Relaxed structures from a DFT study of Be on In's site at the P core of the 90° Shockley partial in InP (F-43m)

They can include metastable forms and reference structures, such as a clean host or a free molecule. Learned potentials proposed many of the starting structures, and made any amorphous part.

The defect in the dipole's cell (BeIn287P288, charge +1), relaxed in r2SCAN:
576
Lattice="20.4103 -20.5032 0.021 22.9027 20.5032 -0.0398 0 0 16.707" pbc="T T T"
P 16.27 -14.105 0.014
In 18.687 -13.247 0.012
P 11.414 -10.698 0.026
P 18.673 -10.684 0.006
In 21.087 -9.825 0.004
P 21.143 -7.264 0.002
P 28.306 -7.251 -0.002
In 8.958 -6.386 0.013
In 23.555 -6.394 0.001
In 30.703 -6.401 0.023
P 37.685 -3.916 0.008
P 8.869 -3.816 0.008
P 23.711 -3.835 -0.005
P 30.782 -3.844 0.004
In 3.962 -2.992 0.003
In 18.932 -2.997 -0.002
In 26.124 -2.948 -0.002
P 19.329 -0.454 0.002
In 1.104 0.427 0.003
In 8.258 0.434 0.019
P 36.852 2.925 0.018
P 22.057 2.987 -0.014
In 39.265 3.837 -0.015
In 24.483 3.864 -0.016
P 17.424 6.438 -0.001
P 24.592 6.42 -0.009
In 34.295 7.212 0.008
In 19.825 7.28 -0.01
In 27.019 7.261 -0.002
P 12.648 9.81 -0.018
P 19.834 9.83 0
P 27.051 9.825 -0.007
In 15.044 10.645 0.028
In 22.233 10.69 -0.012
In 29.476 10.666 0.009
P 22.179 13.249 -0.016
P 29.447 13.238 -0.015
In 17.387 14.043 -0.001
In 24.584 14.098 -0.022
In 19.631 17.497 -0.026
P 3.54 -0.45 0.059
In 14.643 0.633 0.133
P 31.881 6.307 0.053
P 15.004 13.186 0.085
In 31.878 3.708 0.179
In 33.166 -3.002 0.311
P 33.78 -0.535 1.05
In 11.92 0.658 1.593
P 35.918 -0.605 1.773
P 12.735 -3.741 1.95
In 12.666 -6.336 2.039
P 30.336 -0.408 2.009
In 25.402 0.444 1.986
In 40.842 0.444 2.046
P 11.424 3.108 2.006
In 6.759 3.9 2.023
In 9.06 7.303 2.028
P 22.848 20.057 2.05
P 17.622 -17.511 2.095
In 20.028 -16.649 2.097
P 19.912 -14.095 2.095
P 27.087 -14.062 2.073
In 14.994 -13.313 2.102
In 22.314 -13.234 2.091
P 15.026 -10.72 2.096
P 22.293 -10.677 2.088
P 29.448 -10.666 2.076
In 31.857 -9.878 2.084
In 10.211 -9.798 2.116
In 17.451 -9.846 2.096
In 24.691 -9.803 2.087
P 17.517 -7.273 2.099
P 31.843 -7.349 2.086
P 10.227 -7.203 2.101
P 24.744 -7.247 2.083
In 19.946 -6.415 2.091
In 27.146 -6.377 2.082
P 20.104 -3.851 2.093
P 5.225 -3.828 2.104
P 27.293 -3.819 2.07
In 36.482 -3.113 2.099
In 7.647 -2.952 2.13
In 15.255 -2.98 2.06
In 22.535 -2.971 2.076
In 29.694 -2.921 2.092
P 15.778 -0.452 2.138
P 22.946 -0.429 2.053
In 4.78 0.433 2.113
In 18.212 0.437 2.096
P 4.404 2.977 2.074
P 18.476 2.984 2.08
P 25.697 2.993 2.056
In 35.416 3.612 2.091
In 28.16 3.821 2.063
In 20.888 3.854 2.076
In 13.799 3.988 2.071
P 35.48 6.243 2.074
P 20.992 6.41 2.082
P 28.236 6.39 2.078
P 13.838 6.506 2.08
In 30.682 7.206 2.136
In 16.252 7.284 2.092
In 23.4 7.278 2.08
P 16.243 9.822 2.113
P 23.431 9.837 2.08
P 30.703 9.796 2.097
In 18.637 10.672 2.091
In 25.844 10.69 2.08
P 18.584 13.221 2.093
P 25.81 13.255 2.071
In 20.97 14.089 2.076
In 28.227 14.108 2.075
P 20.839 16.644 2.061
In 23.224 17.509 2.051
In 34.222 -6.52 2.217
P 7.265 -0.397 2.208
P 32.964 2.593 2.251
P 34.151 -3.996 2.4
Be 32.358 0.391 2.489
P 12.219 -0.431 3.925
In 28.923 0.43 3.964
In 37.06 0.417 3.988
P 30.674 -4.04 4.144
In 26.121 -2.968 4.144
In 11.595 -2.95 4.104
P 26.508 -0.429 4.099
P 39.56 -0.435 4.062
P 14.91 2.996 4.136
P 36.828 2.96 4.142
In 39.264 3.825 4.129
In 24.498 3.854 4.146
In 10.287 3.985 4.127
P 10.258 6.509 4.123
P 24.443 16.648 4.143
In 19.629 17.531 4.133
P 21.234 -17.519 4.182
In 23.625 -16.651 4.181
P 16.269 -14.116 4.182
P 23.508 -14.101 4.179
In 18.686 -13.255 4.18
In 25.896 -13.236 4.172
P 11.417 -10.71 4.194
P 18.677 -10.693 4.178
P 25.859 -10.688 4.173
In 13.828 -9.798 4.173
In 21.09 -9.832 4.175
In 28.252 -9.846 4.167
P 21.15 -7.272 4.172
P 28.259 -7.309 4.169
P 13.862 -7.205 4.155
In 30.67 -6.554 4.178
In 16.312 -6.384 4.181
In 23.557 -6.396 4.166
In 9.022 -6.291 4.195
P 37.694 -3.892 4.193
P 16.43 -3.811 4.186
P 23.71 -3.841 4.158
P 9.045 -3.674 4.195
In 3.943 -3.002 4.184
In 18.905 -2.978 4.172
P 3.565 -0.452 4.169
P 19.317 -0.436 4.21
In 1.143 0.433 4.153
In 14.657 0.446 4.242
In 21.773 0.436 4.158
P 22.07 2.986 4.157
P 29.341 2.956 4.175
P 7.907 3.126 4.154
In 17.317 3.849 4.172
P 31.882 6.278 4.227
P 17.402 6.401 4.181
P 24.606 6.417 4.161
In 34.296 7.195 4.157
In 12.657 7.32 4.173
In 19.804 7.258 4.172
In 27.031 7.27 4.162
P 12.64 9.849 4.173
P 19.825 9.811 4.175
P 27.073 9.842 4.164
In 15.051 10.637 4.211
In 22.223 10.68 4.17
In 29.5 10.703 4.175
P 22.174 13.237 4.164
P 29.501 13.291 4.16
In 17.389 14.06 4.183
In 24.576 14.09 4.158
In 8.25 0.619 4.339
In 31.865 3.665 4.278
P 15.022 13.169 4.262
In 32.939 -3.014 4.453
P 32.284 -0.513 4.876
In 10.944 0.636 5.832
P 30.257 -0.605 5.881
P 27.223 -3.871 6.247
P 20.116 -3.848 6.247
In 29.624 -3.084 6.208
In 22.546 -2.973 6.245
P 36.146 -0.503 6.151
P 22.961 -0.433 6.235
In 40.814 0.432 6.15
In 25.391 0.455 6.209
P 25.682 3.003 6.244
P 11.425 3.092 6.205
In 20.892 3.846 6.246
In 28.126 3.849 6.233
P 13.831 6.439 6.245
In 9.062 7.305 6.228
In 23.404 7.268 6.249
P 25.803 13.241 6.245
In 20.969 14.099 6.248
In 28.219 14.088 6.244
P 20.832 16.657 6.225
In 23.22 17.521 6.228
P 22.858 20.073 6.194
P 17.596 -17.519 6.261
In 20.011 -16.663 6.266
P 19.901 -14.105 6.27
P 27.086 -14.056 6.273
In 15.062 -13.24 6.271
In 22.305 -13.246 6.269
P 15.053 -10.669 6.259
P 22.281 -10.689 6.266
P 29.45 -10.66 6.258
In 10.215 -9.802 6.28
In 17.477 -9.824 6.263
In 24.678 -9.818 6.258
In 31.853 -9.849 6.287
P 17.534 -7.259 6.254
P 24.719 -7.265 6.259
P 31.843 -7.315 6.293
P 10.231 -7.206 6.281
In 19.961 -6.407 6.256
In 27.121 -6.422 6.257
In 12.669 -6.332 6.265
P 5.208 -3.852 6.267
P 12.739 -3.733 6.269
In 7.626 -2.975 6.271
In 36.502 -3.047 6.274
In 15.249 -2.93 6.298
P 7.065 -0.452 6.323
In 4.656 0.439 6.276
In 18.115 0.436 6.303
P 4.391 2.988 6.255
P 18.479 2.979 6.256
In 35.624 3.818 6.28
In 6.753 3.906 6.28
In 13.842 3.896 6.25
P 20.996 6.405 6.257
P 28.229 6.409 6.258
P 35.551 6.385 6.254
In 30.675 7.22 6.285
In 16.234 7.267 6.274
P 16.239 9.81 6.297
P 23.431 9.829 6.255
P 30.702 9.805 6.264
In 18.635 10.661 6.264
In 25.845 10.678 6.252
P 18.589 13.21 6.262
In 34.229 -6.486 6.357
P 15.641 -0.384 6.416
P 33.211 2.915 6.424
P 34.172 -3.948 6.459
In 33.814 0.412 6.717
P 10.533 -0.476 8.094
In 29.179 0.431 8.137
P 26.665 -0.424 8.238
In 37.358 0.408 8.184
In 25.888 -13.193 8.349
P 25.873 -10.647 8.348
In 28.273 -9.799 8.344
P 28.303 -7.25 8.35
P 13.898 -7.241 8.329
In 16.338 -6.407 8.347
In 23.554 -6.392 8.347
P 16.489 -3.848 8.34
P 23.708 -3.831 8.338
In 11.279 -2.959 8.272
In 18.94 -2.99 8.342
In 26.121 -2.949 8.325
P 19.369 -0.454 8.328
P 39.751 -0.451 8.29
In 1.124 0.426 8.348
In 21.783 0.441 8.311
P 7.93 2.998 8.342
P 22.07 2.99 8.337
P 29.393 2.976 8.3
P 15.009 3.11 8.345
In 39.289 3.848 8.329
In 10.279 3.935 8.32
In 24.491 3.863 8.332
P 24.598 6.419 8.343
P 10.252 6.469 8.309
In 34.307 7.231 8.346
In 12.655 7.279 8.335
In 19.836 7.293 8.347
In 27.023 7.259 8.349
P 12.646 9.813 8.338
P 27.052 9.822 8.347
In 22.237 10.698 8.344
P 29.441 13.227 8.339
P 22.182 13.256 8.339
In 17.388 14.036 8.349
In 24.586 14.103 8.334
P 24.456 16.662 8.317
In 19.635 17.497 8.324
P 21.219 -17.524 8.356
In 23.609 -16.654 8.364
P 16.28 -14.095 8.365
P 23.51 -14.097 8.356
In 18.697 -13.241 8.362
P 11.418 -10.684 8.377
P 18.677 -10.678 8.358
In 13.842 -9.818 8.353
In 21.09 -9.822 8.355
P 21.143 -7.261 8.352
In 8.951 -6.401 8.373
In 30.702 -6.407 8.37
P 37.691 -3.924 8.353
P 8.857 -3.837 8.378
P 30.782 -3.847 8.352
In 3.965 -2.991 8.364
P 3.572 -0.442 8.4
In 8.167 0.437 8.438
P 36.879 2.938 8.353
In 17.387 3.916 8.351
P 31.884 6.346 8.39
P 17.441 6.455 8.358
P 19.839 9.841 8.355
In 15.039 10.655 8.382
In 29.477 10.657 8.356
P 14.998 13.198 8.432
In 31.875 3.764 8.455
In 33.187 -3.074 8.636
In 14.554 0.6 8.553
P 33.921 -0.604 9.22
In 12.064 0.604 9.82
P 35.986 -0.624 10.095
P 12.763 -3.736 10.289
P 30.046 -0.486 10.345
In 25.407 0.446 10.325
P 17.626 -17.51 10.449
P 19.912 -14.097 10.448
P 27.078 -14.051 10.424
In 22.315 -13.24 10.446
P 15.037 -10.696 10.449
P 22.286 -10.683 10.441
P 29.444 -10.66 10.429
In 31.855 -9.874 10.439
In 17.463 -9.832 10.448
In 24.683 -9.814 10.44
P 17.521 -7.262 10.45
P 24.722 -7.26 10.436
P 31.841 -7.343 10.441
In 19.949 -6.408 10.442
In 27.121 -6.407 10.434
In 12.675 -6.323 10.387
P 27.229 -3.853 10.421
P 20.106 -3.845 10.443
In 22.536 -2.967 10.424
In 29.628 -3.025 10.439
In 15.29 -2.938 10.408
P 22.955 -0.426 10.398
In 18.295 0.429 10.447
In 40.851 0.445 10.402
P 4.383 2.975 10.429
P 11.428 3.042 10.378
P 18.511 2.984 10.433
P 25.708 2.994 10.409
In 35.537 3.708 10.439
In 28.17 3.815 10.417
In 6.734 3.911 10.402
In 20.907 3.858 10.431
In 13.787 3.962 10.4
P 35.506 6.308 10.427
P 21.005 6.414 10.435
P 28.242 6.385 10.431
P 13.841 6.489 10.436
In 9.053 7.309 10.388
In 16.246 7.286 10.444
In 23.41 7.28 10.434
P 23.436 9.84 10.434
P 30.706 9.805 10.45
In 18.635 10.674 10.446
In 25.848 10.692 10.435
P 18.582 13.223 10.448
P 25.81 13.255 10.426
In 20.968 14.092 10.431
In 28.228 14.106 10.432
P 20.837 16.648 10.415
In 23.223 17.511 10.407
P 22.862 20.061 10.4
In 20.033 -16.652 10.452
In 15.026 -13.279 10.455
In 10.216 -9.788 10.472
P 10.236 -7.196 10.459
P 5.223 -3.831 10.463
In 36.506 -3.133 10.453
In 7.641 -2.939 10.5
P 15.918 -0.447 10.457
In 4.771 0.432 10.495
In 30.68 7.219 10.485
P 16.24 9.827 10.466
In 34.224 -6.522 10.575
P 7.225 -0.396 10.625
P 33.03 2.879 10.608
P 34.159 -3.991 10.764
In 32.358 0.405 10.997
P 12.338 -0.438 12.191
In 11.639 -2.904 12.439
P 39.551 -0.436 12.416
In 28.832 0.43 12.388
In 37.051 0.419 12.367
P 21.225 -17.522 12.544
In 23.618 -16.658 12.544
P 16.273 -14.113 12.538
P 23.504 -14.106 12.536
In 18.691 -13.254 12.535
In 25.893 -13.239 12.53
P 18.676 -10.692 12.532
P 25.853 -10.691 12.528
In 28.246 -9.852 12.522
In 13.833 -9.788 12.529
In 21.089 -9.833 12.53
P 21.141 -7.273 12.527
P 28.248 -7.316 12.525
P 13.866 -7.198 12.507
In 30.661 -6.573 12.538
In 16.316 -6.379 12.534
In 23.547 -6.401 12.524
In 9.03 -6.265 12.548
P 30.642 -4.054 12.514
P 16.439 -3.809 12.539
P 23.688 -3.844 12.516
In 3.938 -3 12.541
In 18.912 -2.974 12.529
In 26.096 -2.98 12.51
P 3.551 -0.452 12.546
P 26.442 -0.434 12.478
In 1.135 0.431 12.521
In 14.725 0.41 12.52
In 21.814 0.436 12.525
P 29.352 2.948 12.534
P 14.927 2.978 12.465
P 22.084 2.988 12.516
P 36.842 2.965 12.513
P 7.874 3.103 12.498
In 17.317 3.846 12.505
In 39.28 3.828 12.492
In 24.508 3.853 12.504
In 10.252 3.967 12.459
P 17.408 6.4 12.527
P 24.614 6.417 12.515
P 10.253 6.5 12.471
In 34.307 7.215 12.525
In 12.649 7.316 12.516
In 19.807 7.259 12.521
In 27.038 7.271 12.518
P 12.638 9.848 12.525
P 19.826 9.813 12.529
P 27.078 9.842 12.518
In 22.223 10.68 12.522
In 29.505 10.708 12.533
P 22.173 13.238 12.518
P 29.511 13.296 12.514
In 17.388 14.056 12.542
In 24.575 14.09 12.512
P 24.438 16.647 12.499
In 19.63 17.53 12.492
P 11.421 -10.696 12.552
P 37.695 -3.894 12.559
P 9.069 -3.65 12.551
P 19.372 -0.44 12.575
P 31.877 6.335 12.601
In 15.048 10.638 12.564
P 15.018 13.173 12.624
In 8.35 0.589 12.738
In 31.854 3.752 12.703
In 32.928 -3.108 12.851
P 32.254 -0.625 13.488
In 10.863 0.62 13.948
P 30.174 -0.619 14.302
P 36.083 -0.504 14.517
In 40.792 0.428 14.516
P 11.428 3.056 14.516
In 13.805 3.895 14.534
P 17.591 -17.521 14.629
In 20.007 -16.665 14.629
P 19.897 -14.108 14.629
P 27.084 -14.057 14.63
In 22.303 -13.25 14.625
In 15.059 -13.241 14.628
P 15.05 -10.669 14.615
P 22.276 -10.693 14.622
P 29.449 -10.661 14.613
In 31.852 -9.851 14.639
In 10.215 -9.797 14.641
In 17.475 -9.825 14.62
In 24.674 -9.825 14.615
P 17.531 -7.26 14.612
P 24.709 -7.273 14.615
P 10.232 -7.202 14.632
In 19.957 -6.409 14.616
In 27.11 -6.436 14.617
In 12.67 -6.33 14.617
P 5.207 -3.856 14.617
P 27.191 -3.886 14.611
P 20.111 -3.85 14.611
P 12.742 -3.737 14.618
In 29.586 -3.111 14.589
In 15.246 -2.95 14.649
In 22.541 -2.975 14.613
In 36.496 -3.043 14.636
In 7.616 -2.947 14.612
P 22.956 -0.435 14.624
In 18.145 0.434 14.644
In 25.381 0.457 14.614
P 4.388 2.982 14.616
P 18.473 2.979 14.602
P 25.683 3.003 14.606
In 20.89 3.845 14.598
In 28.13 3.844 14.603
In 35.619 3.816 14.648
In 6.75 3.901 14.607
P 13.834 6.438 14.585
P 20.994 6.403 14.608
P 28.228 6.407 14.616
P 35.548 6.383 14.616
In 9.06 7.303 14.569
In 16.234 7.264 14.613
In 23.403 7.267 14.601
P 16.24 9.806 14.647
P 23.431 9.827 14.607
P 30.701 9.813 14.629
In 18.634 10.661 14.617
In 25.844 10.676 14.604
P 18.588 13.21 14.621
P 25.803 13.239 14.597
In 20.968 14.097 14.603
In 28.219 14.089 14.594
P 20.829 16.656 14.583
In 23.216 17.521 14.584
P 22.837 20.071 14.555
P 31.841 -7.318 14.652
In 34.229 -6.495 14.729
P 7.033 -0.445 14.691
P 15.665 -0.402 14.737
In 4.65 0.429 14.662
In 30.669 7.229 14.677
P 33.203 2.918 14.806
P 34.175 -3.956 14.865
In 33.796 0.436 15.269
P 10.705 -0.423 16.373
In 11.294 -2.939 16.619
P 26.681 -0.427 16.624
In 29.202 0.418 16.607
In 37.311 0.392 16.556
In 10.285 3.939 16.597
P 21.222 -17.522 16.716
In 23.614 -16.653 16.717
P 23.511 -14.097 16.713
In 25.891 -13.196 16.704
P 25.876 -10.649 16.705
In 13.836 -9.825 16.712
In 28.275 -9.8 16.699
P 13.891 -7.245 16.687
In 16.333 -6.415 16.706
P 16.479 -3.852 16.703
P 39.716 -0.454 16.651
In 21.756 0.439 16.689
P 7.946 2.991 16.672
P 29.382 2.971 16.663
P 14.947 3.137 16.68
In 17.369 3.897 16.692
P 10.256 6.47 16.652
In 12.658 7.277 16.672
P 24.455 16.656 16.669
